Relaxed surfaces of Ca2Zn6Al (R-3m)

Miller indices refer to the conventional cell with roughly a = 5.5 Å, c = 39.2 Å. A slab's termination, or an adsorbate's site, needn't be the most stable one. Unless it was free, the lattice is the bulk crystal's, which may come from another functional.

A (11-29) slab (10 Al, 20 Ca and 60 Zn atoms), relaxed in r2SCAN+rVV10 with the first 23 atoms held:
90
Lattice="9.3724 0 0 -1.5621 15.0301 0 0 0 26.3806" pbc="T T F"
Ca 6.248 10.647 11.235
Zn 7.81 1.88 12.039
Zn 3.118 6.851 12.014
Zn 1.569 11.939 12.064
Ca 7.81 8.143 12.843
Ca 3.124 3.556 13.115
Zn 0.784 6.124 13.148
Zn 0.781 1.15 13.178
Zn 5.467 1.15 13.178
Zn 0 3.638 13.167
Al 6.248 3.626 13.16
Zn 5.47 6.118 13.158
Zn 4.686 8.665 13.178
Zn -0.784 11.206 13.208
Zn 3.902 11.212 13.198
Zn 0 13.692 13.189
Al 3.124 13.703 13.196
Ca 6.248 13.773 13.241
Ca 1.562 9.186 13.512
Zn 3.124 0.419 14.316
Zn 7.804 5.39 14.291
Zn 6.255 10.478 14.341
Ca 3.124 6.682 15.12
Zn 1.583 14.783 7.936
Ca 7.728 11.059 8.074
Al 4.717 1.677 8.535
Ca 3.114 6.474 8.511
Al 6.352 6.497 8.488
Zn 1.608 1.633 8.631
Ca 7.875 1.707 8.564
Zn 0.777 4.018 8.647
Zn -0.667 14.107 8.648
Zn 3.921 14.099 8.642
Zn 5.508 4.093 8.671
Zn -0.074 6.391 8.689
Zn 0.728 8.893 8.702
Zn 5.464 8.975 8.703
Ca 1.7 11.916 8.665
Zn 4.795 11.566 8.81
Zn 6.326 13.448 9.553
Zn 7.778 8.271 9.709
Zn 3.149 3.365 9.78
Ca 3.115 9.572 10.548
Zn 6.325 0.133 10.836
Zn -0.708 12.644 10.828
Al -0.006 0.118 10.882
Zn 0.78 2.596 10.922
Zn 5.471 2.592 10.902
Ca 7.794 5.011 10.878
Al 1.556 5.078 10.903
Zn 4.677 5.078 10.937
Zn 0.793 7.547 10.933
Zn 5.45 7.529 10.886
Zn -0.003 10.146 10.858
Zn 3.85 12.671 10.929
Ca 3.158 0.229 11.012
Ca 7.777 2.095 15.332
Zn 5.515 4.658 15.423
Zn -0.791 9.763 15.406
Ca 1.587 12.275 15.416
Zn -0.784 14.727 15.428
Zn 3.915 14.735 15.449
Al 1.552 2.175 15.469
Zn 4.635 2.163 15.514
Zn 0.698 4.682 15.529
Zn 0 7.176 15.478
Zn 3.925 9.781 15.465
Zn 4.704 12.231 15.499
Al 7.81 12.245 15.499
Ca 6.261 7.74 15.789
Zn 1.604 9.016 16.636
Zn 6.224 13.942 16.668
Zn 3.047 3.895 16.768
Zn 4.575 5.756 17.545
Zn -0.718 8.403 17.645
Zn -0.002 10.858 17.623
Zn 9.297 0.72 17.687
Zn 0.673 3.249 17.705
Zn 5.452 3.249 17.719
Ca 7.67 5.435 17.697
Zn 3.932 8.308 17.652
Zn 3.813 13.308 17.725
Zn -0.747 13.371 17.73
Ca 3.067 0.727 17.823
Al 6.248 0.682 17.805
Al 3.107 10.751 17.867
Ca 6.275 10.806 17.88
Ca 1.646 6.258 18.292
Zn 7.802 2.598 18.444
Zn 1.51 12.708 18.428

A (0001) slab (4 Al, 8 Ca and 24 Zn atoms), relaxed in r2SCAN+rVV10:
36
Lattice="5.4111 0 0 0 9.3724 0 0 0 27.67" pbc="T T F"
Zn 0 9.368 7.743
Ca 2.706 1.535 7.921
Ca 0 6.269 7.971
Zn 0 1.661 9.637
Zn 1.373 3.945 9.606
Zn 4.038 3.945 9.606
Zn 2.706 6.2 9.631
Zn 1.404 8.527 9.666
Zn 4.007 8.527 9.666
Zn 0 0.004 11.727
Ca 2.706 1.571 11.737
Al 0 3.145 11.763
Zn 2.706 4.689 11.778
Ca 0 6.238 11.755
Al 2.706 7.784 11.789
Zn 0 1.562 13.835
Zn 1.361 3.874 13.833
Zn 4.05 3.874 13.833
Zn 2.706 6.248 13.835
Zn 1.361 8.622 13.837
Zn 4.05 8.622 13.837
Ca 2.706 1.553 15.933
Zn 0 3.12 15.943
Al 2.706 4.712 15.881
Ca 0 6.258 15.915
Zn 2.706 7.808 15.892
Al 0 9.352 15.907
Zn 0 1.463 18.033
Zn 1.404 3.97 18.004
Zn 4.007 3.97 18.004
Zn 2.706 6.297 18.039
Zn 1.373 8.552 18.064
Zn 4.038 8.552 18.064
Ca 2.706 1.589 19.749
Ca 0 6.228 19.699
Zn 0 3.129 19.927

A (10-11) slab (12 Al, 24 Ca and 72 Zn atoms), relaxed in r2SCAN+rVV10 with the first 42 atoms held:
108
Lattice="10.8223 0 0 -2.7056 12.7461 0 0 0 28.9726" pbc="T T F"
Zn 0 4.714 11.9
Zn 5.411 4.714 11.9
Ca 2.706 2.551 12.161
Ca 8.117 2.551 12.161
Zn 0 0.574 12.405
Zn 5.411 0.574 12.405
Ca 0 11.344 12.649
Ca 5.411 11.344 12.649
Zn 2.706 9.181 12.909
Zn 8.117 9.181 12.909
Ca 0 7.658 13.104
Ca 5.411 7.658 13.104
Al 0 2.825 13.701
Al 5.411 2.825 13.701
Zn 1.347 5 14.216
Zn 4.064 5 14.216
Zn 6.758 5 14.216
Zn 9.475 5 14.216
Zn 2.706 11.44 14.211
Zn 8.117 11.44 14.211
Zn 1.353 0.861 14.73
Zn 4.058 0.861 14.73
Zn 6.764 0.861 14.73
Zn 9.469 0.861 14.73
Zn 2.706 7.234 14.73
Zn 8.117 7.234 14.73
Zn 2.706 3.029 15.25
Zn 8.117 3.029 15.25
Zn -1.347 9.469 15.245
Zn 1.347 9.469 15.245
Zn 4.064 9.469 15.245
Zn 6.758 9.469 15.245
Al 0 11.644 15.76
Al 5.411 11.644 15.76
Ca 0 6.811 16.357
Ca 5.411 6.811 16.357
Zn 2.706 5.288 16.551
Zn 8.117 5.288 16.551
Ca 0 3.125 16.812
Ca 5.411 3.125 16.812
Zn 2.706 1.149 17.056
Zn 8.117 1.149 17.056
Ca 0.003 1.965 7.707
Zn 2.518 0.023 7.925
Zn 8.315 0.025 7.925
Ca 8.12 10.757 7.998
Ca 2.711 10.858 8.026
Ca 8.118 6.947 8.193
Ca 2.704 6.973 8.193
Zn 0.001 8.67 8.3
Zn 5.403 8.699 8.275
Al 2.936 2.318 8.895
Al 7.889 2.318 8.897
Zn 1.371 4.392 9.53
Zn 9.451 4.388 9.537
Zn 4.047 4.524 9.615
Zn 6.776 4.518 9.626
Zn 0.017 10.896 9.585
Zn 5.403 10.903 9.591
Zn 0 6.584 9.97
Zn 5.409 6.653 9.976
Zn 4.033 0.293 10.161
Zn 6.784 0.294 10.151
Zn 1.347 0.35 10.2
Zn 9.476 0.356 10.203
Zn 5.409 2.447 10.295
Zn -1.379 8.88 10.526
Zn 1.389 8.87 10.534
Zn 4.019 8.876 10.53
Zn 6.792 8.884 10.522
Zn 0.003 2.498 10.683
Al 2.705 11.062 11.139
Al 8.114 11.06 11.139
Ca 2.689 6.267 11.656
Ca 8.133 6.277 11.655
Ca 2.716 11.92 17.266
Ca 8.107 11.912 17.277
Zn 0.013 9.818 17.593
Zn 5.395 9.82 17.586
Ca 2.704 8.211 17.799
Ca 8.115 8.206 17.814
Al 8.12 3.36 18.285
Al 2.704 3.413 18.63
Zn 6.819 5.565 18.825
Zn 9.413 5.568 18.825
Zn 1.359 5.633 18.872
Zn 4.051 5.637 18.87
Zn 0.018 12.036 19.197
Zn 1.27 1.368 19.294
Zn 4.14 1.379 19.288
Zn 5.399 12.075 19.251
Zn 6.725 1.471 19.396
Zn 9.506 1.464 19.396
Zn 0.007 7.856 19.52
Zn 5.401 7.852 19.521
Zn 0.115 3.566 19.849
Zn 5.288 3.572 19.85
Zn -1.388 10.009 19.848
Zn 6.78 10.002 19.845
Zn 1.406 9.983 19.891
Zn 4.019 9.985 19.882
Al 2.734 12.172 20.393
Al 8.076 12.158 20.408
Zn -0.195 5.789 21.064
Zn 5.607 5.794 21.066
Ca 2.704 7.316 21.212
Ca 8.112 3.771 21.315
Ca 8.116 7.57 21.311

A (11-20) slab (8 Al, 16 Ca and 48 Zn atoms), relaxed in r2SCAN+rVV10:
72
Lattice="9.3724 0 0 3.1241 12.65 0 0 0 25.8423" pbc="T T F"
Zn 2.354 4.087 7.749
Zn 10.064 8.466 7.74
Zn 7.068 0.095 7.816
Ca 9.234 5.682 8.488
Ca 3.203 6.914 8.497
Al 9.007 10.574 8.519
Al 3.368 2.035 8.692
Zn 7.65 8.369 8.738
Ca 9.447 1.959 8.787
Zn 4.777 4.245 8.817
Ca 2.93 10.653 8.844
Zn 6.229 2.118 8.979
Zn 6.225 6.303 9.021
Zn 6.338 10.558 9.148
Zn 4.699 0 9.208
Zn 2.359 0.099 10.15
Zn 5.401 8.443 10.122
Zn 7.044 4.176 10.197
Zn 2.314 4.208 10.267
Zn 10.188 8.511 10.264
Zn 10.12 12.549 10.402
Zn 0.046 0.005 11.455
Al 7.807 2.09 11.517
Zn 9.349 4.21 11.46
Ca 4.652 5.723 11.546
Zn 10.937 6.343 11.528
Ca 7.842 6.934 11.519
Zn 3.172 8.46 11.471
Al 4.783 10.57 11.456
Ca 4.67 2.044 11.624
Zn 1.536 2.12 11.568
Ca 7.982 10.601 11.638
Zn 11.052 10.551 11.67
Zn 2.367 0.019 12.85
Zn 2.339 4.184 12.944
Zn 7.025 4.184 12.899
Zn 5.476 8.475 12.893
Zn 10.163 8.475 12.949
Zn 7.053 0.019 12.993
Ca 9.356 2.044 14.218
Ca 3.296 10.601 14.204
Zn 6.366 10.551 14.172
Al 3.121 2.09 14.325
Zn 6.222 2.12 14.274
Ca 9.338 5.723 14.297
Zn 6.251 6.343 14.314
Ca 3.155 6.934 14.323
Zn 4.733 0.005 14.387
Zn 4.663 4.21 14.382
Zn 7.858 8.46 14.371
Al 9.469 10.57 14.386
Zn 5.434 12.549 15.44
Zn 2.358 4.176 15.645
Zn 7 4.208 15.575
Zn 5.502 8.511 15.578
Zn 7.045 0.099 15.692
Zn 10.088 8.443 15.721
Zn 0.013 0 16.634
Zn 11.024 10.558 16.694
Zn 10.911 6.303 16.821
Zn 1.542 2.118 16.863
Zn 9.463 4.245 17.025
Ca 7.616 10.653 16.999
Ca 4.761 1.959 17.055
Zn 2.964 8.369 17.104
Al 8.055 2.035 17.15
Ca 7.889 6.914 17.346
Al 4.321 10.574 17.323
Ca 4.548 5.682 17.354
Zn 2.381 0.095 18.027
Zn 7.04 4.087 18.093
Zn 5.378 8.466 18.103

A (11-29) slab (10 Al, 20 Ca and 60 Zn atoms), relaxed in r2SCAN+rVV10 with the first 35 atoms held:
90
Lattice="9.3724 0 0 -1.5621 15.0301 0 0 0 25.6268" pbc="T T F"
Ca 4.686 0.215 10.888
Zn 1.562 0.296 10.94
Al 7.81 0.285 10.932
Zn 2.346 2.782 10.921
Zn 7.033 2.776 10.93
Zn 6.248 5.323 10.951
Zn 0.778 7.864 10.981
Zn 5.464 7.871 10.971
Zn 1.562 10.351 10.962
Al 4.686 10.362 10.969
Ca 7.81 10.432 11.014
Zn 0.781 12.838 10.951
Zn 5.467 12.838 10.951
Ca 3.124 5.845 11.285
Zn -0.007 2.049 12.064
Zn 7.817 7.137 12.114
Zn 3.124 12.108 12.089
Ca 4.686 3.341 12.893
Zn 2.346 1.315 13.208
Zn 7.033 1.321 13.198
Zn 1.562 3.862 13.228
Zn 0.778 6.409 13.248
Al 0 8.901 13.246
Zn 6.248 8.889 13.239
Zn 0.781 11.377 13.228
Zn 5.467 11.377 13.228
Ca 7.81 13.784 13.165
Al 1.562 13.854 13.21
Zn 4.686 13.865 13.217
Zn 5.464 6.403 13.258
Ca 3.124 8.971 13.291
Ca 7.81 4.384 13.563
Zn 4.68 0.588 14.341
Zn 3.131 5.676 14.391
Zn 7.81 10.647 14.366
Zn 0.099 4.827 7.801
Zn 7.773 9.968 7.944
Zn 3.208 14.82 7.913
Ca 4.556 6.291 8.089
Ca 0.025 1.674 8.533
Al 3.24 1.787 8.486
Ca 3.16 11.795 8.61
Al -0.026 11.89 8.562
Zn 6.245 1.706 8.687
Zn 7.111 4.139 8.67
Zn 2.333 4.168 8.723
Zn 0.751 9.326 8.709
Zn 5.518 9.313 8.726
Zn 6.317 11.858 8.665
Zn 5.457 14.225 8.667
Zn 0.895 14.273 8.672
Zn 1.558 6.765 8.77
Ca 7.84 7.204 8.86
Zn 3.142 8.627 9.636
Zn 4.716 3.556 9.726
Zn 7.843 13.633 9.75
Ca 0 4.802 10.674
Ca -0.035 1.881 15.198
Ca 3.095 12.328 15.404
Zn 6.242 2.378 15.547
Zn 0.814 4.997 15.531
Zn 5.443 4.972 15.495
Zn 1.582 7.462 15.501
Al 4.669 7.456 15.531
Ca 7.82 7.54 15.536
Zn 5.477 9.927 15.485
Zn 0.782 9.96 15.517
Zn -0.053 12.406 15.475
Al 6.233 12.389 15.494
Zn 0.814 14.884 15.468
Zn 5.365 14.898 15.581
Ca 3.146 2.903 15.923
Zn 7.828 4.261 16.73
Zn 3.102 9.221 16.678
Zn 7.706 14.133 16.711
Zn 1.467 0.917 17.624
Zn 0.756 3.548 17.712
Zn 5.519 3.572 17.733
Zn 6.297 6.141 17.711
Zn 0.756 8.529 17.744
Zn 4.602 11.02 17.746
Zn 0.571 13.414 17.748
Ca 4.557 0.292 17.816
Zn 5.482 8.555 17.766
Ca 7.764 10.869 17.818
Zn 5.411 13.426 17.763
Al -0.087 6.073 17.893
Ca 3.133 6.067 17.921
Al 1.607 11.023 17.862
Ca 7.865 1.427 18.325

A (01-12) slab (6 Al, 12 Ca and 36 Zn atoms), relaxed in r2SCAN+rVV10 with the first 18 atoms held:
54
Lattice="5.4111 0 0 0 13.0301 0 0 0 28.0225" pbc="T T F"
Al 2.706 12.422 12.059
Zn 1.353 10.221 12.32
Zn 4.058 10.221 12.32
Al 0 8.02 12.581
Ca 2.706 4.121 13.227
Zn 1.358 1.241 13.317
Zn 4.053 1.241 13.317
Zn 0 5.612 13.589
Zn 0 12.061 13.579
Ca 2.706 7.726 14.118
Zn 0 3.144 14.595
Zn 0 9.659 14.595
Ca 2.706 11.593 15.073
Zn 0 0.676 15.601
Zn 0 7.258 15.611
Zn 1.358 5.048 15.873
Zn 4.053 5.048 15.873
Ca 2.706 2.168 15.963
Al 0 0.415 7.554
Zn 1.278 11.168 7.905
Zn 4.133 11.168 7.905
Al 2.706 9.042 8.021
Ca 0 5.228 8.354
Zn 2.706 0.182 8.583
Zn 1.318 2.336 8.789
Zn 4.093 2.336 8.789
Zn 2.706 6.774 9.091
Ca 0 8.819 9.578
Zn 2.706 4.265 9.874
Zn 2.706 10.795 10.073
Ca 0 12.702 10.563
Zn 2.706 1.754 10.995
Zn 2.706 8.387 11.109
Zn 1.321 6.165 11.232
Zn 4.09 6.165 11.232
Ca 0 3.329 11.362
Al 0 11.328 16.61
Zn 1.342 9.112 16.868
Zn 4.069 9.112 16.868
Al 2.706 6.922 17.13
Ca 0 2.98 17.818
Zn 1.314 0.129 17.948
Zn 4.097 0.129 17.948
Zn 2.706 4.503 18.025
Zn 2.706 10.926 18.139
Ca 0 6.65 18.712
Zn 2.706 2.057 19.232
Zn 2.706 8.603 19.157
Ca 0 10.5 19.664
Zn 2.706 6.258 19.972
Zn 2.706 12.6 20.107
Zn 1.335 4.073 20.267
Zn 4.076 4.073 20.267
Ca 0 1.17 20.781

A (1 1 -2 15) slab (12 Al, 24 Ca and 72 Zn atoms), relaxed in r2SCAN+rVV10 with the first 51 atoms held:
108
Lattice="9.3724 0 0 -1.5621 18.5209 0 0 0 28.5038" pbc="T T F"
Zn 6.242 14.2 11.754
Ca 0 18.071 11.933
Ca 6.248 10.736 12.011
Zn 3.902 1.591 12.126
Zn 8.588 1.583 12.134
Al 0 10.792 12.071
Zn 3.124 10.802 12.081
Zn 6.248 7.399 12.404
Zn 0 3.997 12.727
Al 3.124 4.006 12.737
Zn -0.778 13.208 12.682
Zn 3.908 13.216 12.674
Ca 6.248 4.063 12.797
Ca 1.562 15.248 12.875
Zn 6.255 0.599 13.054
Zn 3.905 6.411 13.328
Zn 8.591 6.411 13.328
Zn 7.81 15.672 13.328
Zn 1.555 12.224 13.602
Ca 4.686 16.095 13.781
Ca 1.562 8.759 13.858
Al 4.686 8.816 13.919
Zn 7.81 8.826 13.929
Zn 2.34 18.127 13.982
Zn 7.026 18.136 13.974
Zn 1.562 5.423 14.252
Zn -0.778 11.24 14.522
Zn 3.908 11.232 14.53
Zn 4.686 2.021 14.575
Al 7.81 2.03 14.585
Ca 1.562 2.087 14.645
Ca 6.248 13.272 14.723
Zn 0.007 17.143 14.902
Zn 3.905 4.435 15.176
Zn 8.591 4.435 15.176
Zn 3.124 13.696 15.176
Zn 6.242 10.248 15.45
Ca 0 14.119 15.629
Ca 6.248 6.783 15.706
Al 0 6.84 15.767
Zn 3.124 6.849 15.777
Zn 2.34 16.159 15.822
Zn 7.026 16.151 15.83
Zn 6.248 3.447 16.1
Zn 0 0.045 16.423
Al 3.124 0.054 16.432
Zn -0.778 9.255 16.378
Zn 3.908 9.264 16.37
Ca 6.248 0.111 16.493
Ca 1.562 11.296 16.571
Zn 4.693 15.167 16.75
Zn 1.502 6.219 7.941
Ca 1.555 3.236 8.189
Zn 8.554 5.591 8.505
Zn 3.814 5.53 8.568
Al 3.058 8.076 8.927
Zn 0.067 8.054 8.961
Ca 6.267 8.064 9.006
Zn 6.196 4.721 9.236
Zn -0.809 10.332 9.629
Zn 3.926 10.372 9.646
Zn 9.243 1.232 9.794
Ca 6.13 1.613 9.868
Ca 1.552 12.755 10.108
Al 4.804 12.76 10.106
Zn 8.524 3.628 10.233
Zn 7.701 12.645 10.221
Zn 3.894 3.635 10.281
Zn 1.569 9.439 10.561
Ca 6.289 17.131 10.761
Al 7.757 6.012 10.914
Zn 4.723 6.052 10.908
Zn -0.757 15.027 10.912
Zn 3.89 15.11 10.912
Ca 1.56 6.076 11.021
Zn 1.607 2.602 11.173
Zn 3.891 8.407 11.471
Zn 8.584 8.386 11.465
Zn 3.268 17.609 11.573
Zn 7.667 11.75 16.926
Zn 8.612 2.448 17.03
Zn 3.895 2.467 17.029
Zn 1.518 8.25 17.325
Ca 1.565 4.802 17.469
Al 4.724 4.834 17.595
Zn 7.788 4.798 17.601
Zn 7.061 14.224 17.581
Zn 2.314 14.314 17.586
Ca 4.648 12.248 17.758
Zn 1.551 1.36 18.007
Zn 8.593 7.226 18.217
Zn 3.965 7.233 18.262
Zn 3.158 16.64 18.278
Al 6.206 16.528 18.401
Ca 0.02 16.6 18.392
Ca 6.364 9.248 18.636
Zn 3.253 9.632 18.706
Zn 8.512 0.541 18.896
Zn 3.939 0.564 18.904
Zn 6.3 6.157 19.253
Zn 3.019 2.877 19.496
Zn 4.645 18.308 19.465
Al 0.087 2.851 19.557
Ca 6.233 2.892 19.563
Zn 8.681 5.362 19.945
Zn 3.949 5.314 20.014
Ca 1.555 7.663 20.315
Zn 1.624 4.698 20.578

A (02-27) slab (10 Al, 20 Ca and 60 Zn atoms), relaxed in r2SCAN+rVV10 with the first 31 atoms held:
90
Lattice="5.4111 0 0 2.7056 27.5618 0 0 0 25.4887" pbc="T T F"
Ca 5.411 1.519 10.849
Al 5.411 25.128 10.842
Zn 1.347 4.374 11.236
Zn 4.064 4.374 11.236
Zn 2.706 18.159 11.227
Zn 2.706 6.597 11.342
Ca 5.411 10.961 11.526
Zn 2.706 15.559 11.812
Ca 5.411 20.157 12.097
Zn 2.706 24.521 12.282
Zn 2.706 12.959 12.397
Zn 4.064 26.743 12.388
Zn 6.758 26.743 12.388
Ca 2.706 2.037 12.774
Al 5.411 5.989 12.781
Zn 1.353 8.204 12.887
Zn 4.058 8.204 12.887
Zn 2.706 21.984 12.887
Al 2.706 10.418 12.993
Ca 5.411 14.37 13
Zn 5.411 3.448 13.377
Zn 4.064 17.225 13.386
Zn 6.758 17.225 13.386
Zn 2.706 19.448 13.493
Ca 5.411 23.812 13.677
Zn 5.411 0.848 13.962
Ca 2.706 5.446 14.248
Zn 5.411 9.81 14.432
Zn 1.358 12.033 14.538
Zn 4.053 12.033 14.538
Zn 2.706 25.81 14.548
Zn 5.41 17.373 7.851
Ca 2.707 22.04 7.852
Zn 1.347 0.906 8.232
Zn 4.066 0.905 8.231
Ca 5.411 3.867 8.217
Zn 5.412 26.233 8.156
Zn 5.409 14.768 8.294
Ca 2.704 16.19 8.388
Al 2.704 7.752 8.463
Zn 5.412 23.773 8.542
Al 5.411 12.208 8.635
Zn 1.274 9.891 8.709
Zn 4.135 9.891 8.709
Zn 4.017 19.102 9.002
Zn 6.805 19.101 9.002
Zn 2.705 5.31 9.146
Zn 5.413 21.287 9.164
Ca 2.706 25.649 9.321
Zn 2.707 2.752 9.566
Ca 5.41 7.256 9.935
Zn 2.705 11.687 9.916
Zn 1.38 13.875 10.254
Zn 4.031 13.874 10.255
Zn 2.706 0.098 10.361
Ca 5.411 16.757 10.613
Al 2.705 20.68 10.618
Zn 4.048 22.92 10.719
Zn 6.775 22.921 10.719
Zn 2.704 9.11 10.765
Al 5.411 18.876 14.941
Zn 5.412 7.305 15.003
Ca 2.705 14.855 14.951
Zn 4.042 21.055 15.046
Zn 6.78 21.055 15.047
Al 2.706 23.276 15.109
Ca 5.411 27.223 15.239
Zn 5.41 16.319 15.416
Zn 1.308 2.547 15.518
Zn 4.104 2.546 15.518
Ca 2.706 9.174 15.84
Zn 5.411 4.751 15.88
Zn 5.409 13.65 16.22
Ca 2.705 18.326 16.453
Zn 5.412 11.107 16.627
Zn 5.411 22.659 16.599
Zn 4.047 24.836 16.719
Zn 6.775 24.837 16.72
Zn 1.432 6.564 17.066
Zn 3.982 6.565 17.066
Al 2.709 4.291 17.155
Zn 5.411 20.198 17.241
Al 5.413 8.677 17.311
Ca 5.412 0.099 17.425
Zn 2.707 1.735 17.453
Zn 4.051 15.506 17.547
Zn 6.769 15.505 17.547
Ca 2.706 12.542 17.575
Zn 5.411 17.738 17.61
Ca 2.705 21.961 17.902

A (10-14) slab (6 Al, 12 Ca and 36 Zn atoms), relaxed in r2SCAN+rVV10 with the first 21 atoms held:
54
Lattice="5.4111 0 0 0 14.109 0 0 0 27.4588" pbc="T T F"
Ca 0 0.965 11.546
Zn 0 4.141 11.712
Zn 2.706 11.139 11.747
Zn 1.353 8.921 11.971
Zn 4.058 8.921 11.971
Zn 0 6.703 12.196
Zn 2.706 13.7 12.231
Ca 2.706 2.768 12.397
Ca 0 11.744 13.19
Al 2.706 7.407 13.59
Zn 1.358 5.183 13.821
Zn 4.053 5.183 13.821
Zn 0 2.904 14.072
Zn 2.706 9.958 14.072
Zn 1.358 0.625 14.323
Zn 4.053 0.625 14.323
Al 2.706 12.51 14.554
Ca 0 8.173 14.954
Ca 2.706 3.04 15.747
Zn 2.706 6.216 15.913
Zn 0 13.214 15.949
Zn 2.706 2.24 7.748
Zn 0 9.147 7.717
Ca 0 0.592 7.919
Zn 1.466 7.097 7.869
Zn 3.945 7.097 7.869
Zn 2.706 4.797 8.092
Zn 0 11.602 8.093
Ca 2.706 9.901 8.794
Al 0 5.258 8.973
Zn 1.295 3.118 9.668
Zn 4.117 3.118 9.668
Zn 2.706 0.81 9.859
Zn 0 7.816 9.945
Zn 1.367 12.683 10.027
Zn 4.044 12.683 10.027
Al 0 10.401 10.37
Ca 2.706 6.092 10.76
Zn 1.349 10.992 16.191
Zn 4.062 10.992 16.191
Zn 0 1.636 16.4
Zn 2.706 8.762 16.453
Ca 0 4.854 16.64
Ca 2.706 13.873 17.404
Al 0 9.45 17.883
Zn 1.364 7.219 18.101
Zn 4.047 7.219 18.101
Zn 2.706 4.949 18.305
Zn 0 12.032 18.287
Zn 1.347 2.652 18.525
Zn 4.065 2.652 18.525
Al 0 0.424 18.791
Ca 2.706 10.399 19.068
Ca 0 5.114 19.976

A (01-15) slab (6 Al, 12 Ca and 36 Zn atoms), relaxed in r2SCAN+rVV10 with the first 20 atoms held:
54
Lattice="5.4111 0 0 2.7056 14.8669 0 0 0 27.0382" pbc="T T F"
Ca 5.411 10.108 11.497
Ca 5.411 4.252 11.553
Al 2.706 14.018 12.076
Zn 2.706 11.417 12.298
Zn 1.353 1.326 12.501
Zn 4.058 1.326 12.501
Zn 2.706 8.76 12.501
Zn 2.706 6.102 12.704
Al 2.706 3.502 12.926
Ca 5.411 13.268 13.449
Ca 5.411 7.412 13.504
Zn 5.411 2.693 14.262
Zn 4.064 10.181 14.3
Zn 6.758 10.181 14.3
Zn 5.411 0.096 14.495
Zn 1.358 4.877 14.689
Zn 4.053 4.877 14.689
Zn 2.706 12.365 14.727
Ca 2.706 1.79 15.541
Ca 2.706 7.646 15.485
Ca 2.706 12.89 7.358
Al 2.706 1.507 8.054
Zn 5.411 13.864 8.369
Zn 1.287 3.616 8.582
Zn 4.124 3.616 8.582
Zn 5.411 11.259 8.563
Al 5.411 5.942 8.867
Zn 5.411 8.557 8.851
Ca 2.706 9.819 9.322
Ca 5.411 0.908 9.531
Zn 2.706 5.239 10.017
Zn 4.017 12.636 10.28
Zn 6.805 12.636 10.28
Zn 2.706 2.555 10.539
Zn 1.361 7.309 10.722
Zn 4.05 7.309 10.722
Zn 5.411 14.805 10.765
Al 5.411 11.589 16.059
Zn 5.411 9.006 16.16
Zn 5.411 6.299 16.528
Zn 4.048 13.732 16.468
Zn 6.774 13.732 16.468
Zn 5.411 3.692 16.739
Al 5.411 1.041 16.852
Ca 2.706 10.829 17.463
Ca 2.706 5.077 17.893
Zn 4.06 7.934 18.158
Zn 6.762 7.934 18.158
Zn 2.706 0.189 18.27
Zn 1.4 2.364 18.539
Zn 4.011 2.364 18.539
Zn 5.411 12.565 18.51
Zn 5.411 10.107 18.551
Ca 2.706 14.189 19.418

A (1 1 -2 12) slab (12 Al, 24 Ca and 72 Zn atoms), relaxed in r2SCAN+rVV10 with the first 38 atoms held:
108
Lattice="9.3724 0 0 3.1241 16.6477 0 0 0 27.3552" pbc="T T F"
Zn 1.562 6.565 11.622
Zn 3.124 14.889 11.622
Ca 7.81 7.036 12.025
Zn 5.464 9.078 11.999
Zn 10.15 9.085 11.99
Zn 4.68 3.169 12.277
Zn 6.248 11.543 12.32
Al 9.372 11.554 12.329
Ca 3.124 11.617 12.383
Zn 5.467 14.009 12.65
Zn 10.153 14.009 12.65
Ca 7.81 16.402 12.916
Zn 3.131 8.202 13.022
Zn 4.686 16.475 12.979
Al 10.934 16.465 12.97
Zn 2.346 2.293 13.301
Zn 7.033 2.286 13.309
Ca 9.372 4.335 13.275
Zn 6.248 4.806 13.678
Zn 7.81 13.13 13.678
Zn 5.464 7.327 14.046
Ca 3.124 5.277 14.081
Zn 10.15 7.319 14.055
Zn 9.366 1.41 14.333
Al 4.686 9.795 14.385
Zn 10.934 9.785 14.376
Ca 7.81 9.858 14.439
Zn 5.467 12.251 14.706
Zn 10.153 12.251 14.706
Ca 3.124 14.643 14.972
Al 6.248 14.706 15.026
Zn 9.372 14.717 15.035
Zn 7.817 6.443 15.078
Ca 4.686 2.576 15.331
Zn 2.346 0.527 15.365
Zn 7.033 0.534 15.356
Zn 1.562 3.047 15.733
Zn 3.124 11.371 15.733
Ca 7.639 10.962 7.749
Zn 9.451 1.45 7.907
Zn 5.224 12.695 7.966
Zn 10.219 12.653 8.068
Al 9.24 14.994 8.073
Zn 6.381 14.91 8.183
Ca 3.114 15.035 8.173
Zn 4.799 6.542 8.429
Zn 2.33 0.72 8.486
Zn 7.121 0.755 8.493
Ca 4.704 3.292 8.695
Al 7.901 3.307 8.763
Zn 1.567 3.242 8.928
Zn 3.093 11.823 8.942
Ca 9.345 7.753 8.993
Zn 2.451 5.682 9.223
Zn 7.013 5.676 9.258
Zn 4.699 0.024 9.417
Zn 6.314 8.313 9.571
Ca 3.19 8.856 9.759
Zn 10.149 10.825 9.833
Zn 5.47 10.881 9.902
Zn 9.396 4.915 10.197
Zn 10.941 13.323 10.391
Al 4.686 13.352 10.352
Ca 7.821 13.397 10.404
Zn 10.142 15.748 10.556
Zn 5.483 15.77 10.605
Zn 7.845 9.985 10.821
Al 3.153 1.575 10.85
Zn 6.226 1.57 10.863
Ca 9.371 1.507 10.964
Zn 2.376 4.023 11.291
Zn 7.021 3.993 11.263
Ca 4.687 6.117 11.257
Ca 7.8 3.503 16.103
Zn 5.462 5.622 16.096
Zn 10.101 5.594 16.062
Zn 6.263 8.054 16.397
Al 9.351 8.047 16.456
Ca 3.122 8.145 16.452
Zn 7.778 16.288 16.542
Zn 5.445 10.504 16.797
Zn 10.151 10.514 16.758
Zn 4.611 12.94 17.044
Ca 7.788 12.875 17.05
Al 11.007 12.938 17.022
Zn 3.079 4.718 17.172
Zn 5.499 15.377 17.381
Zn 10.087 15.365 17.494
Ca 9.301 0.746 17.648
Zn 6.185 1.324 17.763
Zn 7.781 9.605 17.807
Zn 5.46 3.996 18.107
Zn 10.014 3.965 18.119
Zn 1.603 6.442 18.423
Ca 3.117 1.871 18.485
Al 4.463 6.371 18.644
Ca 7.745 6.36 18.63
Zn 3.096 14.405 18.622
Zn 5.404 8.751 18.771
Zn 10.175 8.812 18.812
Zn 7.672 3.101 18.927
Ca 3.091 11.067 19.17
Zn 9.238 11.163 19.24
Al 6.32 11.109 19.287
Zn 5.424 13.475 19.423
Zn 10.211 13.464 19.352
Ca 7.933 15.45 19.729
Zn 4.917 15.906 19.731
